Relaxed point defects in YBi15O24 (Pm)

Each is one defect in a periodic cell, named by the atoms that it adds and removes. Nearby atoms may have rearranged, and its site needn't be the most stable one. Unless it was free, the lattice is the bulk crystal's, which may come from another functional.

O in place of one Bi atom (Bi29O49Y2, charge -3), loosely relaxed in r2SCAN:
80
Lattice="7.8557 -7.6795 -0.0166 7.8557 7.6795 -0.0166 -0.1985 0 11.3082" pbc="T T T"
Bi 11.058 -3.881 0.123
Bi 4.402 -3.809 0.11
Bi 11.995 -0.419 0.109
Bi 4.181 0.345 0.094
Y 7.847 0.313 0.089
Y 7.814 7.384 0.053
Bi 8.434 3.882 0.267
O 13.799 -0.399 1.155
O 5.967 0.356 1.176
O 11.535 -2.159 1.435
O 3.582 2.036 1.441
O 8.806 5.919 1.388
O 3.93 -1.335 1.613
O 8.589 1.832 1.562
O 8.271 -6.512 1.659
O 8.405 -1.127 1.666
O 11.652 1.186 1.665
O 9.439 -3.849 2.036
O 10.477 3.814 2.103
Bi 6.141 -5.964 2.714
Bi 6.21 -1.729 2.707
Bi 9.692 -5.705 3.005
Bi 2.449 -1.954 2.989
Bi 9.761 -2.008 3.029
Bi 10.203 1.931 3.021
Bi 6.176 2.002 3.031
Bi 6.117 5.656 3.055
O 14.062 -0.062 3.858
O 6.238 0.047 3.876
O 7.724 -5.339 4.173
O 4.649 -2.337 4.208
O 7.794 -2.327 4.185
O 12.472 2.276 4.267
O 12.424 -2.233 4.469
O 4.603 2.216 4.498
O 7.673 2.291 4.573
O 7.662 5.389 4.565
O 10.064 -3.875 4.818
O 10.154 3.851 4.947
Bi 0.217 -0.192 5.634
Bi 8.09 0.185 5.647
Bi 4.282 -3.844 5.736
Bi 12.196 -0.06 5.732
Bi 8.156 -3.846 5.774
Bi 4.367 0.111 5.756
Bi 4.055 3.809 5.942
Bi 8.357 3.843 6.077
O 14.11 -0.176 6.696
O 6.269 0.211 6.735
O 8.525 -6.023 6.938
O 8.478 -1.654 6.974
O 8.823 1.621 7.064
O 8.806 6.072 7.054
O 3.989 -1.549 7.205
O 3.853 1.565 7.231
O 11.858 1.611 7.165
O 11.684 -1.475 7.255
O 10.166 -3.828 7.482
O 10.272 3.852 7.776
Bi 6.281 -5.953 8.637
Bi 9.834 -1.959 8.573
Bi 1.976 1.972 8.575
Bi 2.468 -1.9 8.651
Bi 6.299 -1.709 8.653
Bi 10.35 1.932 8.653
Bi 5.857 5.692 8.738
Bi 5.935 2.041 8.802
O 7.192 -3.848 9.462
O 8.654 -3.855 9.568
O 8.073 -6.65 9.687
O 8.064 -1.054 9.741
O 13.507 -0.122 9.674
O 5.696 0.158 9.689
O 12.418 2.359 9.94
O 4.562 -2.264 10.014
O 7.686 2.191 10.086
O 7.583 5.476 10.078
O 12.266 -2.432 10.234
O 4.532 2.431 10.378
O 10.112 3.846 10.557

O in place of one Bi atom (Bi29O49Y2, charge -5), loosely relaxed in r2SCAN:
80
Lattice="7.8557 -7.6795 -0.0166 7.8557 7.6795 -0.0166 -0.1985 0 11.3082" pbc="T T T"
Y 7.885 -7.581 0.079
Bi 8.301 -3.443 0.104
Bi 4.125 -0.309 0.069
Bi 12.019 -0.169 0.105
Bi 4.277 -4.052 0.185
Bi 8.271 3.73 0.278
Bi 4.298 3.77 0.302
O 13.854 -0.011 1.044
O 2.839 1.232 0.952
O 5.887 0.038 1.087
O 8.673 1.64 1.211
O 6.286 3.836 1.239
O 8.667 -1.45 1.323
O 11.663 -1.74 1.53
O 11.577 1.495 1.492
O 3.789 -1.723 1.619
O 8.569 6.297 1.588
O 8.027 -6.031 1.715
O 9.866 -3.872 2.026
O 9.963 3.806 2.151
Bi 1.975 1.831 2.808
Bi 6.206 5.693 2.777
Bi 6.015 -1.822 2.883
Bi 9.911 1.853 2.914
Bi 6.108 -5.856 2.983
Bi 9.969 -1.998 3
Bi 2.096 -1.996 3.121
O 14.034 -0.034 3.949
O 7.839 -2.435 4.061
O 6.005 -0.202 4.177
O 7.887 5.198 4.158
O 4.654 -2.696 4.277
O 12.528 -2.539 4.284
O 7.635 -5.433 4.53
O 12.288 1.997 4.541
O 7.935 2.165 4.467
O 4.107 1.951 4.56
O 10.055 -3.672 4.894
O 10.1 3.854 4.961
Bi 7.893 0.209 5.523
Bi 4.236 0.039 5.63
Bi 12.142 -0.097 5.695
Bi 8.172 -3.643 5.825
Bi 0.191 0.182 5.76
Bi 4.109 3.682 5.775
Bi 8.167 3.813 5.822
Bi 4.116 -4.043 5.889
O 14.017 0.041 6.716
O 6.1 0.194 6.728
O 8.645 -1.626 6.962
O 11.463 1.452 7.124
O 8.621 6.128 7.073
O 8.373 1.541 7.239
O 8.412 -6.125 7.341
O 11.873 -1.603 7.345
O 3.781 1.41 7.356
O 3.998 -1.693 7.463
O 10.114 -3.867 7.666
O 9.921 3.783 7.707
Bi 6.001 1.906 8.429
Bi 5.986 -1.82 8.512
Bi 6.221 -5.803 8.579
Bi 10.046 -1.928 8.56
Bi 2.131 -1.996 8.684
Bi 10.006 1.912 8.669
Bi 6.132 5.784 8.674
Bi 2.299 2.042 8.841
O 13.898 0.018 9.521
O 5.891 0.065 9.468
O 12.348 2.223 9.911
O 4.399 2.44 9.862
O 7.826 -1.786 9.973
O 7.566 2.14 10.026
O 7.884 5.806 10.024
O 7.653 -5.524 10.146
O 9.892 -3.624 10.35
O 4.945 -2.397 10.306
O 12.575 -2.275 10.258
O 10.178 3.846 10.393
Y 7.485 0.136 11.276

O in place of one Bi atom (Bi29O49Y2, charge +2, atomic moments summing to 0.9 μB), loosely relaxed in r2SCAN:
80
Lattice="7.8557 -7.6795 -0.0166 7.8557 7.6795 -0.0166 -0.1985 0 11.3082" pbc="T T T"
Y 8.001 -0.079 -0.012
Bi 12.031 -0.037 0.009
Bi 8.195 -3.786 0.122
Bi 11.856 3.688 0.144
Bi 4.088 -0.134 0.248
Bi 8.269 4.375 0.328
Bi 11.845 -3.639 0.46
O 6.023 -0.091 1.028
O 13.842 0.04 1.134
O 11.37 1.626 1.304
O 8.803 6.22 1.286
O 11.533 -1.715 1.42
O 8.408 -6.048 1.48
O 8.529 -1.567 1.476
O 8.248 1.572 1.467
O 3.895 -1.778 1.573
O 3.675 1.411 1.663
O 9.906 3.879 2.015
O 10.042 -3.843 2.072
Bi 6.163 -1.844 2.726
Bi 6.136 1.853 2.795
Bi 6.112 -5.801 2.892
Bi 9.799 1.923 2.866
Bi 1.995 1.93 3.013
Bi 6.141 5.798 3.04
Bi 2.323 -1.985 3.096
Bi 9.91 -1.955 3.06
O 6.172 -0.013 3.791
O 14.043 0.023 3.904
O 7.729 -5.241 4.227
O 4.56 -2.408 4.186
O 7.866 -2.163 4.238
O 7.758 2.414 4.187
O 7.832 5.527 4.339
O 12.415 2.133 4.415
O 12.579 -2.279 4.544
O 4.702 2.183 4.53
O 10.089 3.885 4.818
O 10.081 -3.74 4.854
Bi 4.275 0.108 5.604
Bi 4.164 -3.906 5.703
Bi 12.077 -0.142 5.699
Bi 0.163 -0.03 5.693
Bi 7.978 0.122 5.698
Bi 8.164 -3.659 5.775
Bi 8.217 3.878 5.834
Bi 4.048 3.665 5.946
O 13.974 -0.025 6.674
O 6.113 0.052 6.664
O 3.264 1.634 6.795
O 8.571 -1.535 6.981
O 8.632 6.057 6.994
O 8.717 1.727 7.074
O 11.691 1.534 7.176
O 8.186 -6.21 7.371
O 11.704 -1.454 7.434
O 3.878 -1.261 7.408
O 9.844 -3.828 7.67
O 10.181 3.94 7.68
Bi 6.128 -5.86 8.359
Bi 5.842 -1.747 8.468
Bi 2.044 1.958 8.547
Bi 10.204 2.03 8.542
Bi 5.894 5.798 8.613
Bi 2.193 -1.856 8.658
Bi 9.881 -1.885 8.657
O 5.793 1.567 9.117
O 13.774 0.059 9.485
O 6.075 0.255 9.594
O 4.695 2.04 9.644
O 9.443 0.563 9.799
O 11.958 2.274 9.779
O 7.592 -5.514 10.042
O 4.422 -2.295 9.987
O 7.588 -2.055 10.026
O 7.699 5.811 10.051
O 12.405 -2.33 10.19
O 9.933 -3.836 10.546
O 9.779 3.839 10.453
Y 7.563 -7.526 11.278

O in place of one Bi atom (Bi29O49Y2, charge +4, atomic moments summing to 0.9 μB), loosely relaxed in r2SCAN:
80
Lattice="7.8557 -7.6795 -0.0166 7.8557 7.6795 -0.0166 -0.1985 0 11.3082" pbc="T T T"
Bi 4.209 -0.055 -0.004
Y 7.826 0.197 0.043
Bi 4.228 -3.951 0.086
Bi 12.002 -0.254 0.131
Bi 8.287 -3.529 0.164
Bi 8.352 3.91 0.196
Bi 4.095 3.612 0.341
O 13.858 -0.091 1.078
O 5.984 0.081 1.115
O 3.159 1.568 1.054
O 8.834 6.169 1.167
O 8.611 -1.534 1.269
O 8.754 1.705 1.44
O 11.666 1.462 1.538
O 8.13 -6.23 1.693
O 11.644 -1.628 1.73
O 3.922 -1.43 1.735
O 9.78 -3.856 1.964
O 10.167 3.934 1.98
Bi 6.118 -5.898 2.699
Bi 5.879 -1.547 2.79
Bi 1.992 1.899 2.819
Bi 2.113 -1.848 2.929
Bi 10.199 2.038 2.906
Bi 5.966 5.747 2.907
Bi 9.878 -1.911 2.983
O 5.776 1.766 3.523
O 13.925 -0.009 3.839
O 6.155 0.484 3.996
O 4.588 2.125 3.998
O 12.002 2.252 4.108
O 9.554 0.466 4.181
O 7.719 5.451 4.243
O 7.47 -5.398 4.449
O 4.517 -2.132 4.414
O 12.396 -2.265 4.465
O 7.641 -1.66 4.46
O 9.91 3.78 4.755
O 10.004 -3.923 4.884
Bi 0.042 0.128 5.523
Bi 3.995 -3.867 5.688
Bi 7.998 -0.062 5.723
Bi 12.091 -0.052 5.657
Bi 4.108 -0.118 5.942
Bi 8.186 4.184 5.948
Bi 8.178 -4.005 5.965
Bi 11.793 -3.645 6
O 6.096 -0.072 6.736
O 14.021 0.001 6.701
O 8.452 1.635 6.771
O 8.757 6.065 6.891
O 8.533 -5.954 7.011
O 11.637 -1.748 7.091
O 8.605 -1.447 7.146
O 11.672 1.488 7.204
O 3.919 -1.748 7.296
O 3.79 1.38 7.48
O 9.973 3.803 7.627
O 9.993 -3.807 7.739
Bi 6.02 -5.877 8.525
Bi 6.101 -1.852 8.524
Bi 5.943 1.887 8.62
Bi 10.112 1.926 8.598
Bi 2.187 -2.015 8.685
Bi 9.999 -1.918 8.749
Bi 6.018 5.731 8.703
Bi 2.069 1.982 8.761
O 13.746 -0.036 9.544
O 6.01 -0.005 9.557
O 12.135 2.245 9.841
O 7.914 -1.932 9.923
O 7.795 5.618 9.931
O 7.685 -5.652 9.993
O 4.626 -2.359 10.073
O 4.414 2.191 10.113
O 7.605 2.176 10.095
O 12.48 -2.375 10.244
O 9.994 3.843 10.414
O 9.973 -3.72 10.486
Y 7.632 -7.65 11.254

Y in place of one O atom (Bi30O47Y3, charge +1), loosely relaxed in r2SCAN:
80
Lattice="7.8557 -7.6795 -0.0166 7.8557 7.6795 -0.0166 -0.1985 0 11.3082" pbc="T T T"
Bi 4.265 -0.163 0.033
Bi 12.011 -0.133 -0.009
Bi 4.238 -3.839 0.191
Bi 8.34 3.62 0.152
Bi 8.335 -3.764 0.254
Bi 4.251 3.881 0.257
O 13.812 0.06 1.058
O 8.237 -5.87 1.213
O 6.047 0.047 1.155
O 8.817 1.613 1.153
O 3.739 1.662 1.186
O 8.574 -1.569 1.325
O 11.515 -1.659 1.419
O 3.732 -1.517 1.629
O 8.469 6.52 1.664
O 11.752 1.546 1.768
O 9.898 3.883 1.986
O 9.832 -3.953 2.087
Bi 1.984 1.583 2.62
Bi 13.747 1.769 2.713
Bi 6.264 5.84 2.719
Bi 5.888 -1.828 2.797
Bi 9.961 -1.99 2.89
Bi 9.992 1.99 2.944
Bi 5.649 1.895 2.98
Bi 2.037 -1.965 3.077
O 14.037 -0.011 3.811
O 5.779 -0.006 3.883
O 12.447 -2.243 4.08
O 7.669 -2.087 4.087
O 3.91 2.166 4.227
O 7.766 5.254 4.174
O 8.54 -5.707 4.465
O 4.56 -2.269 4.489
O 7.292 2.141 4.473
O 12.471 2.164 4.458
O 10.047 3.701 4.771
Bi 7.889 0.156 5.512
Bi 7.858 -3.422 5.729
Bi 0.149 -0.139 5.687
Bi 12.146 0.152 5.656
Bi 4.188 -0.315 5.767
Bi 8.085 3.786 5.834
Bi 4.062 -3.914 5.914
Y 2.371 2.4 5.869
Bi 4.616 4.359 5.906
O 6.106 -0.094 6.667
O 14.023 0.184 6.679
O 8.362 -1.646 7.053
O 8.516 1.504 7.073
O 11.836 -1.602 7.161
O 1.206 1.043 7.198
O 11.67 1.559 7.223
O 8.279 5.889 7.173
O 3.843 -1.723 7.333
O 3.907 1.515 7.363
O 9.955 3.792 7.722
O 9.781 -4.062 7.819
Bi 5.957 1.906 8.387
Bi 6.1 -5.723 8.536
Bi 9.882 -2.071 8.556
Bi 6.137 -1.803 8.554
Bi 9.981 1.906 8.618
Bi 6.087 5.853 8.64
Bi 1.974 -1.987 8.663
Bi 2.283 1.903 9.035
O 5.918 0.098 9.534
O 13.793 0.101 9.529
O 4.51 2.708 9.785
O 7.873 -5.619 9.872
O 7.967 -1.822 9.854
O 7.76 2.115 9.937
O 12.428 2.421 9.982
O 7.822 5.719 10.041
O 12.472 -2.057 10.288
O 4.913 -2.234 10.394
O 10.019 3.886 10.468
O 10.019 -3.774 10.554
Y 7.64 0.029 11.24
Y 15.441 0.06 11.201

Y in place of one O atom (Bi30O47Y3, charge +3), loosely relaxed in r2SCAN:
80
Lattice="7.8557 -7.6795 -0.0166 7.8557 7.6795 -0.0166 -0.1985 0 11.3082" pbc="T T T"
Bi 8.414 -4.102 0.287
Y 7.899 -0.029 0.27
Bi 8.402 4.117 0.272
Bi 3.876 -0.007 0.401
Bi 11.926 0.03 0.352
O 5.901 -0.02 0.99
O 13.866 0.021 1.072
O 8.71 -6.124 1.229
O 8.678 6.117 1.228
O 3.823 -1.736 1.728
O 8.348 -1.562 1.749
O 11.594 -1.524 1.725
O 11.613 1.607 1.703
O 3.855 1.719 1.729
O 8.384 1.432 1.796
O 9.864 -3.831 2.09
O 9.792 3.824 2.104
Bi 6.188 -1.917 2.841
Bi 6.216 1.901 2.836
Bi 5.901 -5.753 2.926
Bi 5.879 5.77 2.92
Bi 2.042 -1.963 3.028
Bi 2.076 1.96 3.024
Bi 9.894 -1.993 3.14
Bi 9.916 1.991 3.151
O 6.131 -0.004 3.779
O 13.85 0.006 3.846
O 7.715 -5.4 4.221
O 7.69 5.392 4.218
O 7.74 -2.232 4.408
O 7.763 2.225 4.406
O 12.435 -2.33 4.515
O 4.67 -2.188 4.48
O 4.694 2.204 4.471
O 12.46 2.351 4.525
O 10.048 -3.961 4.87
O 10.044 3.975 4.874
Bi 4.196 0.007 5.232
Bi 0.049 0.001 5.553
Bi 7.917 -0.002 5.638
Bi 12.003 0.003 5.645
Bi 8.107 -3.919 5.774
Bi 8.101 3.916 5.773
Bi 4.062 -3.657 5.931
Bi 4.067 3.669 5.923
O 5.929 0.002 6.544
O 13.912 0.002 6.581
O 3.518 -1.43 7.028
O 3.522 1.442 7.027
O 8.265 -6.099 7.059
O 8.264 6.097 7.055
O 11.715 -1.543 7.19
O 11.715 1.549 7.188
O 8.512 -1.468 7.251
O 8.515 1.467 7.251
O 9.884 -3.833 7.712
O 9.879 3.837 7.712
Bi 6.045 -5.837 8.336
Bi 6.041 5.845 8.338
Y 4.452 0.006 8.381
Bi 1.872 -1.94 8.596
Bi 6.876 -1.816 8.572
Bi 6.893 1.797 8.594
Bi 1.87 1.947 8.603
Bi 10.351 -2.041 8.764
Bi 10.353 2.043 8.759
O 13.723 0.004 9.42
O 12.326 -2.799 9.633
O 12.325 2.807 9.628
O 7.707 -5.623 9.922
O 7.704 5.635 9.925
O 4.455 -1.657 9.997
O 4.46 1.658 10.005
O 8.08 -1.898 10.261
O 8.099 1.847 10.284
O 10.049 -4.115 10.522
O 10.045 4.122 10.526
Bi 4.182 -3.426 11.24
Y 15.408 0.008 11.163
Bi 4.183 3.425 11.242

Y in place of one O atom (Bi30O47Y3, charge +5), loosely relaxed in r2SCAN:
80
Lattice="7.8557 -7.6795 -0.0166 7.8557 7.6795 -0.0166 -0.1985 0 11.3082" pbc="T T T"
Bi 4.283 0.057 0.045
Bi 8.289 3.576 0.125
Bi 4.179 -3.818 0.169
Bi 8.376 -3.576 0.166
Bi 4.189 3.907 0.313
O 13.786 0.138 1.048
O 8.477 -5.849 1.123
O 8.707 -1.55 1.144
O 6.079 0.071 1.148
O 8.701 1.635 1.186
O 11.642 -1.577 1.445
O 3.698 -1.492 1.636
O 3.775 1.594 1.595
O 11.641 1.541 1.729
O 8.366 6.529 1.772
O 9.957 -3.794 1.977
O 9.813 3.913 1.998
Bi 5.841 -1.752 2.731
Bi 13.551 1.807 2.687
Bi 1.954 1.876 2.716
Bi 6.144 5.935 2.662
Bi 10.019 -1.856 2.837
Bi 2.088 -1.888 2.972
Bi 5.748 1.938 2.961
Bi 9.842 2.017 2.953
O 13.896 0.039 3.796
O 5.759 0.046 3.879
O 12.204 -2.266 3.958
O 7.667 -2.101 3.988
O 7.548 2.176 4.341
O 12.412 2.151 4.522
O 4.254 2.509 4.527
O 4.711 -2.283 4.603
O 8.867 -4.646 4.674
O 7.068 5.284 4.662
O 9.994 3.823 4.857
Bi 7.932 0.072 5.445
Bi 7.51 -3.383 5.611
Bi 12.105 0.117 5.623
Bi 5.144 4.388 5.572
Bi 7.956 7.286 5.71
Bi 4.287 -0.351 5.788
Bi 3.962 -3.905 5.982
Y 2.565 2.367 6.04
Bi 8.251 3.525 6.036
O 8.624 -1.845 6.643
O 6.201 -0.175 6.693
O 13.981 -0.036 6.712
O 11.706 -2.036 6.849
O 8.794 1.429 6.923
O 1.27 0.931 7.094
O 8.347 5.781 7.154
O 3.84 -1.789 7.305
O 11.743 1.424 7.316
O 3.949 1.464 7.517
O 9.64 -4.143 7.736
O 9.988 3.73 7.738
Bi 9.971 -2.139 8.317
Bi 5.958 -5.81 8.464
Bi 5.844 1.899 8.524
Bi 6.034 -1.884 8.65
Bi 2.022 -2.01 8.7
Bi 10.039 1.844 8.701
Bi 6.1 5.831 8.717
Bi 1.988 1.826 9.056
O 5.917 0.033 9.535
O 13.679 0.07 9.554
O 7.786 -5.734 9.777
O 7.947 -1.882 9.763
O 7.846 2.06 9.894
O 12.338 2.462 9.914
O 7.828 5.804 10.024
O 4.652 2.32 10.246
O 12.457 -2.133 10.269
O 4.76 -2.163 10.382
O 10.04 -3.817 10.454
O 9.971 3.892 10.453
Y 7.653 0.047 11.153
Y 7.58 -7.585 11.261
Bi 11.795 -0.096 11.259

Y in place of one O atom (Bi30O47Y3, charge +2, atomic moments summing to 0.8 μB), loosely relaxed in r2SCAN:
80
Lattice="7.8557 -7.6795 -0.0166 7.8557 7.6795 -0.0166 -0.1985 0 11.3082" pbc="T T T"
Y 7.863 -0.03 0.179
Bi 8.381 -4.078 0.28
Bi 11.948 0.032 0.319
Bi 8.366 4.101 0.261
Bi 3.855 -0.008 0.412
O 5.889 -0.023 0.976
O 13.873 0.025 1.087
O 8.718 -6.126 1.242
O 8.677 6.121 1.245
O 3.819 -1.738 1.731
O 8.357 -1.545 1.696
O 11.602 -1.527 1.692
O 11.621 1.618 1.667
O 3.857 1.714 1.737
O 8.394 1.396 1.752
O 9.868 -3.825 2.084
O 9.782 3.816 2.099
Bi 6.208 -1.906 2.84
Bi 6.238 1.887 2.833
Bi 5.92 -5.753 2.919
Bi 5.9 5.771 2.913
Bi 2.038 -1.969 3.032
Bi 2.076 1.964 3.027
Bi 9.887 -1.97 3.104
Bi 9.909 1.968 3.117
O 6.156 -0.005 3.782
O 13.865 0.006 3.839
O 7.721 -5.401 4.223
O 7.694 5.395 4.224
O 7.774 -2.243 4.369
O 7.797 2.234 4.368
O 12.441 -2.317 4.5
O 4.696 -2.191 4.484
O 4.725 2.206 4.477
O 12.464 2.335 4.508
O 10.081 -3.963 4.859
O 10.073 3.975 4.865
Bi 4.2 0.005 5.266
Bi 0.043 -0.001 5.56
Bi 12.002 0.001 5.649
Bi 7.923 -0.001 5.726
Bi 8.139 -3.903 5.773
Bi 8.13 3.897 5.776
Bi 4.085 -3.675 5.924
Bi 4.093 3.685 5.916
O 5.932 -0.003 6.529
O 13.91 0.001 6.578
O 8.276 -6.099 7.068
O 3.573 -1.426 7.061
O 3.576 1.436 7.061
O 8.275 6.098 7.066
O 11.676 -1.553 7.176
O 8.462 -1.538 7.249
O 11.672 1.556 7.172
O 8.458 1.542 7.25
O 9.94 -3.852 7.698
O 9.936 3.857 7.696
Bi 6.062 -5.823 8.375
Y 4.598 0.006 8.443
Bi 6.057 5.83 8.38
Bi 6.801 -2.077 8.559
Bi 1.925 -1.919 8.578
Bi 1.922 1.928 8.585
Bi 6.816 2.068 8.594
Bi 10.314 -2.041 8.747
Bi 10.314 2.043 8.74
O 13.719 0.005 9.466
O 12.291 2.775 9.649
O 12.295 -2.767 9.659
O 7.694 -5.634 9.947
O 4.417 -1.697 10.018
O 4.42 1.7 10.026
O 7.695 5.654 9.951
O 8.006 -1.973 10.272
O 8.02 1.926 10.306
O 10.018 -4.099 10.513
O 10.014 4.112 10.519
Y 15.42 0.011 11.179
Bi 4.138 -3.459 11.267
Bi 4.137 3.457 11.271

Y in place of one O atom (Bi30O47Y3, charge +4, atomic moments summing to 0.7 μB), loosely relaxed in r2SCAN:
80
Lattice="7.8557 -7.6795 -0.0166 7.8557 7.6795 -0.0166 -0.1985 0 11.3082" pbc="T T T"
Y 7.878 -0.032 0.242
Bi 8.429 -4.121 0.322
Bi 11.942 0.035 0.337
Bi 8.42 4.152 0.293
Bi 3.937 -0.007 0.412
O 5.931 -0.025 1.088
O 13.879 0.025 1.076
O 8.733 -6.138 1.217
O 8.702 6.138 1.214
O 3.836 -1.741 1.704
O 8.382 -1.583 1.689
O 11.613 -1.521 1.712
O 8.415 1.426 1.748
O 11.635 1.631 1.671
O 3.867 1.71 1.713
O 9.891 -3.847 2.092
O 9.8 3.838 2.106
Bi 5.889 -5.761 2.902
Bi 6.209 -1.901 2.868
Bi 6.244 1.88 2.863
Bi 5.868 5.779 2.899
Bi 2.061 -1.948 3.026
Bi 2.093 1.941 3.025
Bi 9.896 -1.989 3.117
Bi 9.92 1.985 3.127
O 13.827 0.007 3.841
O 6.172 -0.006 3.86
O 7.74 -5.429 4.178
O 7.713 5.423 4.183
O 7.788 -2.237 4.399
O 7.818 2.225 4.392
O 12.443 -2.324 4.519
O 4.691 -2.181 4.504
O 4.728 2.195 4.506
O 12.471 2.343 4.529
O 10.06 -3.992 4.854
O 10.056 4.003 4.857
Bi 4.215 0.003 5.293
Bi 0.031 -0.005 5.536
Bi 11.989 -0.001 5.634
Bi 8.112 -3.963 5.724
Bi 8.108 3.95 5.728
Bi 7.916 -0.006 5.754
Bi 4.062 -3.678 5.917
Bi 4.069 3.687 5.912
O 13.895 -0.002 6.581
O 5.94 -0.025 6.675
O 8.269 -6.108 7.046
O 8.269 6.103 7.043
O 3.546 -1.426 7.075
O 3.546 1.448 7.075
O 11.671 -1.54 7.195
O 11.674 1.543 7.19
O 8.406 -1.493 7.348
O 8.425 1.505 7.326
O 9.824 -3.826 7.714
O 9.834 3.839 7.708
Bi 6.022 -5.86 8.324
Bi 6.021 5.857 8.334
Y 4.486 0.022 8.429
Bi 6.786 -2.214 8.515
Bi 6.807 2.168 8.543
Bi 1.868 -1.93 8.58
Bi 1.855 1.946 8.594
Bi 10.319 -2.046 8.773
Bi 10.318 2.053 8.76
O 13.688 0.005 9.432
O 12.317 -2.815 9.61
O 12.321 2.828 9.592
O 7.685 -5.609 9.905
O 7.692 5.641 9.91
O 4.637 -1.682 9.974
O 4.598 1.695 10.011
O 7.894 -1.918 10.2
O 7.924 1.86 10.227
O 10.052 -4.111 10.523
O 10.061 4.135 10.524
Y 15.412 0.014 11.149
Bi 4.2 -3.452 11.247
Bi 4.185 3.455 11.262

Y in place of one O atom (Bi30O47Y3, charge +6, atomic moments summing to 0.9 μB), loosely relaxed in r2SCAN:
80
Lattice="7.8557 -7.6795 -0.0166 7.8557 7.6795 -0.0166 -0.1985 0 11.3082" pbc="T T T"
Bi 4.151 -3.778 0.145
Bi 4.273 0.104 0.071
Bi 8.267 3.547 0.114
Bi 8.368 -3.666 0.21
Bi 4.171 3.907 0.333
O 13.775 0.148 1.017
O 8.696 -1.592 1.115
O 8.47 -5.884 1.195
O 6.08 0.063 1.168
O 8.64 1.613 1.225
O 11.613 -1.522 1.484
O 3.643 -1.458 1.638
O 3.821 1.635 1.656
O 11.682 1.604 1.683
O 8.309 6.49 1.747
O 9.952 -3.814 1.963
O 9.788 3.898 1.981
Bi 13.618 1.866 2.576
Bi 6.108 6.001 2.572
Bi 9.959 -1.871 2.837
Bi 5.782 -1.748 2.776
Bi 1.987 1.869 2.771
Bi 5.899 1.915 2.902
Bi 2.039 -1.909 2.967
Bi 9.833 2.013 2.955
O 13.933 0.113 3.728
O 5.798 0.075 3.903
O 7.606 -2.146 4.019
O 12.199 -2.064 4.027
O 7.716 2.137 4.249
O 12.626 2.259 4.53
O 7.168 5.269 4.527
O 4.583 -2.187 4.588
O 4.533 2.631 4.631
O 9.094 -4.541 4.677
O 10.047 3.757 4.858
Bi 7.912 -0.015 5.472
Bi 12.208 0.34 5.45
Bi 5.276 4.482 5.458
Bi 7.571 -3.487 5.621
Bi 8.013 7.325 5.738
Bi 4.241 -0.241 5.81
Bi 3.988 -3.8 6.01
Bi 8.306 3.447 6.023
Y 2.752 2.661 6.18
O 13.963 -0.072 6.644
O 8.573 -1.886 6.674
O 6.165 -0.16 6.723
O 11.583 -3.097 6.88
O 8.809 1.419 6.902
O 1.287 0.99 7.047
O 8.312 5.781 7.156
O 3.782 -1.731 7.28
O 11.789 1.517 7.257
O 3.924 1.411 7.601
O 9.984 3.739 7.714
O 9.285 -4.206 7.831
Bi 5.952 -5.794 8.463
Bi 9.788 -2.258 8.466
Bi 5.962 -1.848 8.602
Bi 5.837 1.915 8.561
Bi 1.988 -2.017 8.705
Bi 10.09 1.844 8.678
Bi 6.06 5.827 8.739
Bi 1.884 1.745 9.034
O 5.937 0.036 9.55
O 13.643 0.078 9.536
O 7.963 -1.92 9.704
O 7.742 -5.764 9.862
O 7.873 2.02 9.889
O 12.313 2.512 9.865
O 7.774 5.779 10.009
O 4.665 -2.116 10.32
O 12.445 -2.111 10.31
O 4.73 2.321 10.336
O 10.022 -3.823 10.442
O 9.941 3.881 10.433
Y 7.647 0.03 11.16
Y 15.43 0.067 11.24
Bi 11.749 -0.078 11.267

Bi in place of one O atom (Bi31O47Y2, charge +1), loosely relaxed in r2SCAN:
80
Lattice="7.8557 -7.6795 -0.0166 7.8557 7.6795 -0.0166 -0.1985 0 11.3082" pbc="T T T"
Bi 4.198 0.027 0.03
Bi 12.087 0.084 0.065
Bi 8.296 4.026 0.143
Bi 4.207 -3.724 0.161
Bi 4.278 3.759 0.238
Bi 8.318 -4.048 0.251
O 8.797 -1.645 1.032
O 13.938 0.07 1.039
O 6.021 -0.041 1.055
O 8.796 -6.194 1.185
O 8.601 6.03 1.257
O 3.721 -1.618 1.443
O 11.766 -1.649 1.445
O 3.815 1.581 1.479
O 8.394 1.329 1.669
O 11.594 1.404 1.716
O 9.922 3.771 1.996
O 9.983 -3.861 2.194
Bi 10.055 -1.799 2.668
Bi 6.222 1.788 2.743
Bi 13.741 1.815 2.774
Bi 2.137 -1.987 2.905
Bi 6.048 -1.912 2.894
Bi 2.195 1.827 2.887
Bi 6.051 5.771 2.874
Bi 9.905 1.947 3.075
O 6.127 -0.018 3.832
O 13.861 -0.02 3.815
O 7.753 -5.473 4.044
O 4.456 2.18 4.151
O 12.413 -2.391 4.291
O 4.519 -2.26 4.334
O 7.653 -2.292 4.276
O 7.688 5.46 4.314
O 7.67 2.232 4.375
O 12.424 2.213 4.442
O 10.035 3.853 4.803
Bi 7.62 -4.09 5.627
Bi 0.098 -0.069 5.631
Bi 4.201 -0.061 5.66
Bi 7.96 0.085 5.692
Bi 12.066 0.127 5.718
Bi 4.659 3.538 5.729
Bi 8.146 3.896 5.836
Bi 4.052 -3.832 5.879
Bi 10.085 -2.581 5.933
O 6.078 0.008 6.671
O 13.965 -0.013 6.676
O 8.407 -6.037 7.049
O 3.789 1.631 7.086
O 8.404 1.655 7.148
O 11.63 1.684 7.149
O 8.526 6.119 7.058
O 3.767 -1.556 7.173
O 8.505 -1.403 7.397
O 11.559 -1.368 7.453
O 9.995 3.864 7.708
O 10.007 -3.642 7.942
Bi 6.153 -1.923 8.472
Bi 2.135 1.985 8.479
Bi 5.83 5.803 8.486
Bi 6.04 -5.793 8.604
Bi 2.162 -1.915 8.616
Bi 6.176 1.839 8.606
Bi 9.964 1.965 8.631
Bi 9.879 -1.926 9.156
O 6.12 -0.079 9.497
O 13.8 -0.027 9.493
O 4.528 -2.336 9.946
O 7.659 5.557 9.943
O 7.741 -5.656 9.987
O 12.287 -2.358 10.037
O 7.704 -2.345 9.954
O 7.845 2.006 10.019
O 4.641 2.193 10.144
O 12.417 2.246 10.157
O 9.982 3.907 10.471
O 10.009 -3.896 10.61
Y 7.658 7.627 11.178
Y 7.657 0.012 11.278
